Relaxed structures: Fm-3m CaS(100) on Pbam PbZrO3(001)

4 cells of CaS(100) on 1 of PbZrO3(001), with [001] along [100]; the film is strained by +3.8% and +3.5% in the plane and −1.2% along its normal. The learned potential PET-MAD placed the film on the substrate, for up to three pairs of terminations. DFT then relaxed up to 6 Å on each side of the interface, with the rest of the substrate held and the rest of the film rigid, and the same atoms of each slab alone.

The interface (28 Ca, 72 O, 24 Pb, 28 S and 24 Zr atoms), relaxed in r2SCAN+rVV10:
176
Lattice="5.8805 0 0 0 11.8044 0 0 0 56" pbc="T T F"
Pb 0.816 1.592 6.955
Pb 3.758 4.315 6.954
Pb 1.85 7.668 7.296
O 4.185 7.847 7.258
O 1.24 9.854 7.257
Pb 4.792 10.034 7.291
O 4.606 2.264 7.421
O 1.671 3.641 7.42
O 0.28 0.316 8.847
O 3.228 5.578 8.853
O 0.258 6.092 9.089
O 3.192 11.617 9.085
Zr 4.489 7.271 9.224
Zr 1.544 10.436 9.223
Zr 4.364 1.495 9.358
Zr 1.427 4.406 9.357
O 2.529 8.52 9.363
O 5.467 9.186 9.362
O 2.973 2.888 9.864
O 0.034 3.013 9.862
Pb 1.242 1.542 11.345
Pb 4.179 4.365 11.345
O 4.12 7.146 11.287
O 1.182 10.557 11.286
O 4.71 1.018 11.367
O 1.774 4.884 11.368
Pb 1.685 7.46 11.355
Pb 4.629 10.252 11.358
O 0.182 2.816 13.129
O 3.122 3.086 13.129
O 2.759 8.718 13.129
O 5.699 8.989 13.129
Zr 4.36 1.469 13.394
Zr 1.42 4.433 13.394
Zr 4.46 7.371 13.394
Zr 1.52 10.335 13.394
O 2.94 0 13.575
O 0 5.902 13.575
O 0 0 13.782
O 2.94 5.902 13.782
Pb 1.189 1.45 15.439
O 4.562 1.858 15.439
O 1.622 4.045 15.439
Pb 4.129 4.452 15.439
Pb 1.752 7.352 15.439
O 4.259 7.76 15.439
O 1.319 9.947 15.439
Pb 4.692 10.354 15.439
O 0 0 17.097
O 2.94 5.902 17.097
O 2.94 0 17.304
O 0 5.902 17.304
Zr 4.36 1.469 17.485
Zr 1.42 4.433 17.485
Zr 4.46 7.371 17.485
Zr 1.52 10.335 17.485
O 0.182 2.816 17.75
O 3.122 3.086 17.75
O 2.759 8.718 17.75
O 5.699 8.989 17.75
O 4.705 1.11 19.536
Pb 1.231 1.52 19.536
Pb 4.172 4.382 19.536
O 1.764 4.792 19.536
O 4.116 7.013 19.536
Pb 1.709 7.422 19.536
Pb 4.649 10.284 19.536
O 1.176 10.694 19.536
O 0.182 2.816 21.322
O 3.122 3.086 21.322
O 2.759 8.718 21.322
O 5.699 8.989 21.322
Zr 4.36 1.469 21.587
Zr 1.42 4.433 21.587
Zr 4.46 7.371 21.587
Zr 1.52 10.335 21.587
O 2.94 0 21.767
O 0 5.902 21.767
O 0 0 21.974
O 2.94 5.902 21.974
Pb 1.189 1.45 23.632
O 4.562 1.858 23.632
O 1.622 4.045 23.632
Pb 4.129 4.452 23.632
Pb 1.752 7.352 23.632
O 4.259 7.76 23.632
O 1.319 9.947 23.632
Pb 4.692 10.354 23.632
O 0 0 25.29
O 2.94 5.902 25.29
O 5.877 5.904 25.514
O 2.937 11.802 25.514
Zr 4.359 1.473 25.678
Zr 1.418 4.431 25.677
Zr 4.454 7.381 25.666
Zr 1.514 10.326 25.666
O 2.762 8.724 25.892
O 5.702 8.983 25.892
O 0.142 2.849 25.991
O 3.081 3.053 25.992
O 4.679 1.031 27.721
O 1.738 4.872 27.721
Pb 1.652 7.43 27.739
Pb 4.593 10.281 27.738
Pb 1.259 1.552 27.813
Pb 4.197 4.355 27.815
O 4.127 7.138 27.756
O 1.187 10.567 27.757
O 2.92 2.839 29.435
O 5.86 3.064 29.435
Zr 4.415 1.413 29.726
Zr 1.474 4.494 29.727
Zr 4.423 7.344 29.774
O 2.584 8.538 29.772
O 5.524 9.169 29.772
Zr 1.484 10.367 29.774
O 0.326 6.234 29.891
O 3.267 11.474 29.89
O 0.342 0.321 30.069
O 3.282 5.58 30.067
Ca 1.452 7.365 31.854
Ca 4.395 10.345 31.852
Ca 1.291 1.358 32.086
Ca 4.231 4.546 32.086
S 4.258 1.606 32.286
S 1.318 4.298 32.286
S 4.382 7.462 32.34
S 1.444 10.246 32.34
S 1.389 7.355 34.944
S 4.33 10.354 34.944
S 1.353 1.457 34.962
Ca 4.299 1.463 35.035
Ca 1.359 4.44 35.036
S 4.294 4.447 34.962
Ca 4.323 7.414 35.049
Ca 1.383 10.295 35.049
Ca 1.371 1.476 37.801
S 4.311 1.476 37.801
S 1.371 4.428 37.801
Ca 4.311 4.428 37.801
Ca 1.371 7.379 37.801
S 4.311 7.379 37.801
S 1.371 10.33 37.801
Ca 4.311 10.33 37.801
S 1.371 1.476 40.609
Ca 4.311 1.476 40.609
Ca 1.371 4.428 40.609
S 4.311 4.428 40.609
S 1.371 7.379 40.609
Ca 4.311 7.379 40.609
Ca 1.371 10.33 40.609
S 4.311 10.33 40.609
Ca 1.371 1.476 43.417
S 4.311 1.476 43.417
S 1.371 4.428 43.417
Ca 4.311 4.428 43.417
Ca 1.371 7.379 43.417
S 4.311 7.379 43.417
S 1.371 10.33 43.417
Ca 4.311 10.33 43.417
S 1.371 1.477 46.213
Ca 4.314 1.477 46.244
Ca 1.374 4.428 46.244
S 4.311 4.428 46.213
S 1.371 7.379 46.213
Ca 4.314 7.379 46.244
Ca 1.374 10.33 46.244
S 4.311 10.33 46.213
Ca 1.374 1.475 48.96
S 4.313 1.477 49.048
S 1.373 4.428 49.048
Ca 4.315 4.426 48.96
Ca 1.374 7.377 48.96
S 4.313 7.379 49.048
S 1.373 10.33 49.048
Ca 4.315 10.328 48.96

The slab of Pbam PbZrO3(001) alone (72 O, 24 Pb and 24 Zr atoms), relaxed in r2SCAN+rVV10:
120
Lattice="5.8805 0 0 0 11.8044 0 0 0 38.4" pbc="T T F"
Pb 0.816 1.592 7.631
Pb 3.758 4.315 7.63
O 4.185 7.847 7.935
O 1.24 9.854 7.934
Pb 1.85 7.668 7.973
Pb 4.792 10.034 7.967
O 4.606 2.264 8.097
O 1.671 3.641 8.096
O 0.28 0.316 9.524
O 3.228 5.578 9.529
O 0.258 6.092 9.765
O 3.192 11.617 9.761
Zr 4.489 7.271 9.9
Zr 1.544 10.436 9.899
Zr 4.364 1.495 10.034
Zr 1.427 4.406 10.034
O 2.529 8.52 10.039
O 5.467 9.186 10.039
O 2.973 2.888 10.541
O 0.034 3.013 10.538
O 4.71 1.018 12.043
Pb 1.242 1.542 12.021
Pb 4.179 4.365 12.021
O 1.774 4.884 12.044
O 4.12 7.146 11.964
Pb 1.685 7.46 12.032
Pb 4.629 10.252 12.034
O 1.182 10.557 11.963
O 0.182 2.816 13.805
O 3.122 3.086 13.805
O 2.759 8.718 13.805
O 5.699 8.989 13.805
Zr 4.36 1.469 14.07
Zr 1.42 4.433 14.07
Zr 4.46 7.371 14.07
Zr 1.52 10.335 14.07
O 2.94 0 14.251
O 0 5.902 14.251
O 0 0 14.458
O 2.94 5.902 14.458
Pb 1.189 1.45 16.116
O 4.562 1.858 16.116
O 1.622 4.045 16.116
Pb 4.129 4.452 16.116
Pb 1.752 7.352 16.116
O 4.259 7.76 16.116
O 1.319 9.947 16.116
Pb 4.692 10.354 16.116
O 0 0 17.773
O 2.94 5.902 17.773
O 2.94 0 17.98
O 0 5.902 17.98
Zr 4.36 1.469 18.161
Zr 1.42 4.433 18.161
Zr 4.46 7.371 18.161
Zr 1.52 10.335 18.161
O 0.182 2.816 18.426
O 3.122 3.086 18.426
O 2.759 8.718 18.426
O 5.699 8.989 18.426
O 4.705 1.11 20.212
Pb 1.231 1.52 20.212
Pb 4.172 4.382 20.212
O 1.764 4.792 20.212
O 4.116 7.013 20.212
Pb 1.709 7.422 20.212
Pb 4.649 10.284 20.212
O 1.176 10.694 20.212
O 0.182 2.816 21.998
O 3.122 3.086 21.998
O 2.759 8.718 21.998
O 5.699 8.989 21.998
Zr 4.36 1.469 22.263
Zr 1.42 4.433 22.263
Zr 4.46 7.371 22.263
Zr 1.52 10.335 22.263
O 2.94 0 22.444
O 0 5.902 22.444
O 0 0 22.651
O 2.94 5.902 22.651
Pb 1.189 1.45 24.309
O 4.562 1.858 24.309
O 1.622 4.045 24.309
Pb 4.129 4.452 24.309
Pb 1.752 7.352 24.309
O 4.259 7.76 24.309
O 1.319 9.947 24.309
Pb 4.692 10.354 24.309
O 0 0 25.966
O 2.94 5.902 25.966
O 2.94 0 26.106
O 0 5.902 26.105
Zr 4.364 1.458 26.34
Zr 1.423 4.445 26.34
Zr 4.456 7.361 26.341
Zr 1.516 10.346 26.341
O 0.134 2.858 26.675
O 3.074 3.043 26.677
O 2.809 8.762 26.678
O 5.749 8.944 26.678
O 4.584 1.111 28.41
O 1.64 4.788 28.41
O 4.244 7.011 28.41
O 1.302 10.694 28.41
Pb 1.365 1.67 28.533
Pb 4.304 4.232 28.539
Pb 1.569 7.573 28.538
Pb 4.511 10.133 28.539
O 0.075 2.928 30.157
O 3.016 2.971 30.157
O 2.866 8.827 30.155
O 5.807 8.876 30.153
Zr 4.424 1.352 30.34
Zr 1.482 4.547 30.34
Zr 4.397 7.253 30.339
Zr 1.457 10.452 30.34
O 0.004 5.904 30.623
O 2.946 11.798 30.621
O 0.004 0 30.774
O 2.945 5.896 30.771

The strained slab of Fm-3m CaS(100) alone (28 Ca and 28 S atoms), relaxed in r2SCAN+rVV10:
56
Lattice="5.8805 0 0 0 11.8044 0 0 0 30.24" pbc="T T F"
S 4.31 1.478 6.681
S 1.37 4.429 6.681
S 4.31 7.38 6.681
S 1.37 10.332 6.681
Ca 1.371 1.476 6.769
Ca 4.311 4.427 6.769
Ca 1.371 7.378 6.769
Ca 4.311 10.329 6.769
S 1.369 1.479 9.517
Ca 4.31 1.477 9.486
Ca 1.37 4.428 9.486
S 4.309 4.43 9.517
S 1.369 7.381 9.517
Ca 4.31 7.379 9.486
Ca 1.37 10.33 9.486
S 4.309 10.332 9.517
Ca 1.369 1.478 12.312
S 4.309 1.478 12.312
S 1.369 4.429 12.312
Ca 4.309 4.429 12.312
Ca 1.369 7.38 12.312
S 4.309 7.38 12.312
S 1.369 10.331 12.312
Ca 4.309 10.331 12.312
S 1.369 1.478 15.12
Ca 4.309 1.478 15.12
Ca 1.369 4.429 15.12
S 4.309 4.429 15.12
S 1.369 7.38 15.12
Ca 4.309 7.38 15.12
Ca 1.369 10.331 15.12
S 4.309 10.331 15.12
Ca 1.369 1.478 17.929
S 4.309 1.478 17.929
S 1.369 4.429 17.929
Ca 4.309 4.429 17.929
Ca 1.369 7.38 17.929
S 4.309 7.38 17.929
S 1.369 10.331 17.929
Ca 4.309 10.331 17.929
S 1.368 1.479 20.724
S 4.309 4.43 20.724
S 1.368 7.381 20.724
S 4.309 10.332 20.724
Ca 4.312 1.478 20.755
Ca 1.372 4.429 20.755
Ca 4.312 7.38 20.755
Ca 1.372 10.332 20.755
Ca 1.372 1.476 23.471
Ca 4.312 4.427 23.471
Ca 1.372 7.378 23.471
Ca 4.312 10.329 23.471
S 4.311 1.479 23.559
S 1.371 4.43 23.559
S 4.311 7.381 23.559
S 1.371 10.332 23.559

The interface (28 Ca, 72 O, 24 Pb, 28 S and 24 Zr atoms), relaxed in r2SCAN+rVV10:
176
Lattice="5.8805 0 0 0 11.8044 0 0 0 56" pbc="T T F"
Pb 1.123 1.361 7.059
Pb 4.069 4.543 7.067
Pb 1.805 7.257 7.074
Pb 4.75 10.448 7.074
O 4.814 0.945 7.197
O 1.878 4.953 7.198
O 3.997 6.843 7.2
O 1.06 10.867 7.199
O 0.334 2.697 8.879
O 3.272 3.201 8.878
O 2.614 8.608 8.879
O 5.556 9.095 8.874
Zr 4.384 1.483 9.164
Zr 1.443 4.419 9.165
O 5.875 5.896 9.232
Zr 4.435 7.383 9.164
Zr 1.496 10.324 9.164
O 2.944 11.802 9.235
O 2.935 5.903 9.702
O 5.878 11.8 9.704
Pb 1.174 1.439 11.239
O 4.551 1.85 11.227
O 1.608 4.05 11.227
Pb 4.113 4.468 11.24
Pb 1.763 7.347 11.241
O 4.275 7.749 11.226
O 1.337 9.956 11.227
Pb 4.701 10.369 11.241
O 0 0 12.891
O 2.94 5.902 12.891
O 2.94 0 13.098
O 0 5.902 13.098
Zr 4.36 1.469 13.278
Zr 1.42 4.433 13.278
Zr 4.46 7.371 13.278
Zr 1.52 10.335 13.278
O 0.182 2.816 13.544
O 3.122 3.086 13.544
O 2.759 8.718 13.544
O 5.699 8.989 13.544
O 4.705 1.11 15.33
Pb 1.231 1.52 15.33
Pb 4.172 4.382 15.33
O 1.764 4.792 15.33
O 4.116 7.013 15.33
Pb 1.709 7.422 15.33
Pb 4.649 10.284 15.33
O 1.176 10.694 15.33
O 0.182 2.816 17.116
O 3.122 3.086 17.116
O 2.759 8.718 17.116
O 5.699 8.989 17.116
Zr 4.36 1.469 17.381
Zr 1.42 4.433 17.381
Zr 4.46 7.371 17.381
Zr 1.52 10.335 17.381
O 2.94 0 17.561
O 0 5.902 17.561
O 0 0 17.768
O 2.94 5.902 17.768
Pb 1.189 1.45 19.426
O 4.562 1.858 19.426
O 1.622 4.045 19.426
Pb 4.129 4.452 19.426
Pb 1.752 7.352 19.426
O 4.259 7.76 19.426
O 1.319 9.947 19.426
Pb 4.692 10.354 19.426
O 0 0 21.084
O 2.94 5.902 21.084
O 2.94 0 21.291
O 0 5.902 21.291
Zr 4.36 1.469 21.471
Zr 1.42 4.433 21.471
Zr 4.46 7.371 21.471
Zr 1.52 10.335 21.471
O 0.182 2.816 21.737
O 3.122 3.086 21.737
O 2.759 8.718 21.737
O 5.699 8.989 21.737
O 4.705 1.11 23.523
Pb 1.231 1.52 23.523
Pb 4.172 4.382 23.523
O 1.764 4.792 23.523
O 4.116 7.013 23.523
Pb 1.709 7.422 23.523
Pb 4.649 10.284 23.523
O 1.176 10.694 23.523
O 0.153 2.842 25.287
O 3.09 3.055 25.275
O 5.681 8.987 25.318
O 2.733 8.706 25.354
Zr 4.378 1.477 25.565
Zr 1.444 4.419 25.567
Zr 4.457 7.346 25.567
Zr 1.508 10.369 25.566
O 0.048 5.936 25.747
O 2.963 11.784 25.726
O 5.858 11.788 25.93
O 2.932 5.908 25.974
Pb 1.685 7.331 27.521
Pb 4.638 10.372 27.546
O 4.513 1.79 27.646
O 1.548 4.034 27.634
O 4.339 7.731 27.628
O 1.313 10.013 27.639
Pb 1.245 1.518 27.775
Pb 4.198 4.445 27.823
O 2.749 6.084 29.383
O 5.608 11.539 29.528
O 2.632 0.298 29.648
O 5.616 5.618 29.592
Zr 4.466 7.449 29.64
Zr 4.356 1.462 29.664
Zr 1.425 4.42 29.655
Zr 1.511 10.268 29.652
O 0.378 2.574 29.821
O 3.316 3.309 29.836
O 0.324 8.518 29.933
O 3.264 9.183 29.878
Ca 1.402 1.503 31.81
Ca 4.335 10.265 31.846
Ca 4.325 4.376 31.855
Ca 1.34 7.487 31.947
S 4.364 1.409 32.219
S 1.41 4.519 32.204
S 4.272 7.274 32.212
S 1.381 10.422 32.228
S 1.393 1.5 34.842
S 4.328 4.414 34.843
S 4.323 10.314 34.841
Ca 4.33 1.473 34.937
Ca 1.387 4.425 34.934
S 1.369 7.402 34.852
Ca 4.316 7.374 34.937
Ca 1.384 10.359 34.941
Ca 1.383 1.481 37.694
S 4.324 1.481 37.694
S 1.383 4.432 37.694
Ca 4.324 4.432 37.694
Ca 1.383 7.383 37.694
S 4.324 7.383 37.694
S 1.383 10.334 37.694
Ca 4.324 10.334 37.694
S 1.383 1.481 40.502
Ca 4.324 1.481 40.502
Ca 1.383 4.432 40.502
S 4.324 4.432 40.502
S 1.383 7.383 40.502
Ca 4.324 7.383 40.502
Ca 1.383 10.334 40.502
S 4.324 10.334 40.502
Ca 1.383 1.481 43.311
S 4.324 1.481 43.311
S 1.383 4.432 43.311
Ca 4.324 4.432 43.311
Ca 1.383 7.383 43.311
S 4.324 7.383 43.311
S 1.383 10.334 43.311
Ca 4.324 10.334 43.311
S 1.383 1.482 46.106
Ca 4.326 1.481 46.137
Ca 1.386 4.432 46.137
S 4.323 4.433 46.106
S 1.383 7.384 46.106
Ca 4.326 7.383 46.137
Ca 1.386 10.335 46.137
S 4.323 10.335 46.106
Ca 1.386 1.479 48.853
S 4.325 1.482 48.941
S 1.385 4.433 48.941
Ca 4.327 4.43 48.853
Ca 1.386 7.381 48.853
S 4.325 7.384 48.941
S 1.385 10.335 48.941
Ca 4.327 10.332 48.853

The interface (28 Ca, 72 O, 24 Pb, 28 S and 24 Zr atoms), relaxed in r2SCAN+rVV10:
176
Lattice="5.8805 0 0 0 11.8044 0 0 0 56" pbc="T T F"
O 2.888 8.742 6.949
O 5.832 8.959 6.938
O 0.055 2.835 6.951
O 2.994 3.064 6.952
O 2.938 0.002 7.225
O 5.872 5.895 7.231
Zr 4.312 1.585 7.252
Zr 1.372 4.317 7.254
Zr 4.505 7.492 7.252
Zr 1.564 10.216 7.255
O 2.937 5.903 7.535
O 0.001 11.802 7.535
Pb 4.201 4.589 9.047
Pb 1.255 1.322 9.051
Pb 1.68 7.224 9.059
Pb 4.617 10.495 9.066
O 4.401 1.775 9.192
O 1.453 4.12 9.193
O 4.426 7.681 9.193
O 1.484 10.019 9.194
O 0.002 0 10.79
O 2.937 5.905 10.786
O 5.878 5.901 11.128
O 2.945 11.802 11.126
Zr 4.368 1.481 11.269
Zr 1.427 4.426 11.268
Zr 4.452 7.381 11.268
Zr 1.513 10.328 11.268
O 0.182 2.816 11.525
O 3.122 3.086 11.525
O 2.759 8.718 11.525
O 5.699 8.989 11.525
O 4.705 1.11 13.311
Pb 1.231 1.52 13.311
Pb 4.172 4.382 13.311
O 1.764 4.792 13.311
O 4.116 7.013 13.311
Pb 1.709 7.422 13.311
Pb 4.649 10.284 13.311
O 1.176 10.694 13.311
O 0.182 2.816 15.097
O 3.122 3.086 15.097
O 2.759 8.718 15.097
O 5.699 8.989 15.097
Zr 4.36 1.469 15.362
Zr 1.42 4.433 15.362
Zr 4.46 7.371 15.362
Zr 1.52 10.335 15.362
O 2.94 0 15.543
O 0 5.902 15.543
O 0 0 15.75
O 2.94 5.902 15.75
Pb 1.189 1.45 17.408
O 4.562 1.858 17.408
O 1.622 4.045 17.408
Pb 4.129 4.452 17.408
Pb 1.752 7.352 17.408
O 4.259 7.76 17.408
O 1.319 9.947 17.408
Pb 4.692 10.354 17.408
O 0 0 19.065
O 2.94 5.902 19.065
O 2.94 0 19.272
O 0 5.902 19.272
Zr 4.36 1.469 19.453
Zr 1.42 4.433 19.453
Zr 4.46 7.371 19.453
Zr 1.52 10.335 19.453
O 0.182 2.816 19.718
O 3.122 3.086 19.718
O 2.759 8.718 19.718
O 5.699 8.989 19.718
O 4.705 1.11 21.504
Pb 1.231 1.52 21.504
Pb 4.172 4.382 21.504
O 1.764 4.792 21.504
O 4.116 7.013 21.504
Pb 1.709 7.422 21.504
Pb 4.649 10.284 21.504
O 1.176 10.694 21.504
O 0.182 2.816 23.29
O 3.122 3.086 23.29
O 2.759 8.718 23.29
O 5.699 8.989 23.29
Zr 4.36 1.469 23.555
Zr 1.42 4.433 23.555
Zr 4.46 7.371 23.555
Zr 1.52 10.335 23.555
O 2.94 0 23.736
O 0 5.902 23.736
O 0 0 23.943
O 2.94 5.902 23.943
Pb 1.156 1.453 25.603
O 4.558 1.815 25.602
O 1.618 4.088 25.603
Pb 4.096 4.448 25.603
Pb 1.784 7.353 25.6
O 4.263 7.717 25.603
O 1.323 9.99 25.603
Pb 4.724 10.354 25.6
O 2.938 5.904 27.323
O 5.879 11.803 27.323
O 2.939 0.002 27.553
O 0 5.902 27.554
Zr 4.342 1.516 27.669
Zr 1.402 4.386 27.669
Zr 4.478 7.418 27.667
Zr 1.538 10.288 27.668
O 0.113 2.847 27.807
O 3.054 3.056 27.807
O 2.832 8.754 27.812
O 5.772 8.953 27.812
Pb 1.261 1.289 29.5
Pb 4.202 4.613 29.5
Pb 1.679 7.192 29.497
Pb 4.62 10.514 29.497
O 4.739 1.146 29.762
O 1.799 4.756 29.762
O 4.081 7.047 29.762
O 1.142 10.661 29.762
Ca 4.439 1.448 32.085
Ca 1.499 4.453 32.085
Ca 4.38 7.35 32.085
Ca 1.44 10.355 32.085
S 1.49 1.506 32.27
S 4.431 4.396 32.269
S 1.448 7.408 32.268
S 4.388 10.298 32.268
Ca 1.471 1.478 35.039
S 4.413 1.469 34.987
S 1.472 4.432 34.987
Ca 4.411 4.423 35.039
Ca 1.467 7.38 35.038
S 4.405 7.371 34.987
S 1.464 10.335 34.987
Ca 4.407 10.324 35.038
S 1.468 1.475 37.814
Ca 4.409 1.475 37.814
Ca 1.468 4.426 37.814
S 4.409 4.426 37.814
S 1.468 7.377 37.814
Ca 4.409 7.377 37.814
Ca 1.468 10.328 37.814
S 4.409 10.328 37.814
Ca 1.468 1.475 40.623
S 4.409 1.475 40.623
S 1.468 4.426 40.623
Ca 4.409 4.426 40.623
Ca 1.468 7.377 40.623
S 4.409 7.377 40.623
S 1.468 10.328 40.623
Ca 4.409 10.328 40.623
S 1.468 1.475 43.431
Ca 4.409 1.475 43.431
Ca 1.468 4.426 43.431
S 4.409 4.426 43.431
S 1.468 7.377 43.431
Ca 4.409 7.377 43.431
Ca 1.468 10.328 43.431
S 4.409 10.328 43.431
S 4.408 1.475 46.227
S 1.468 4.427 46.227
S 4.408 7.378 46.227
S 1.468 10.329 46.227
Ca 1.472 1.475 46.257
Ca 4.412 4.426 46.257
Ca 1.472 7.377 46.257
Ca 4.412 10.329 46.257
Ca 4.412 1.473 48.974
Ca 1.472 4.424 48.974
Ca 4.412 7.375 48.974
Ca 1.472 10.326 48.974
S 1.47 1.475 49.062
S 4.41 4.427 49.062
S 1.47 7.378 49.062
S 4.41 10.329 49.062
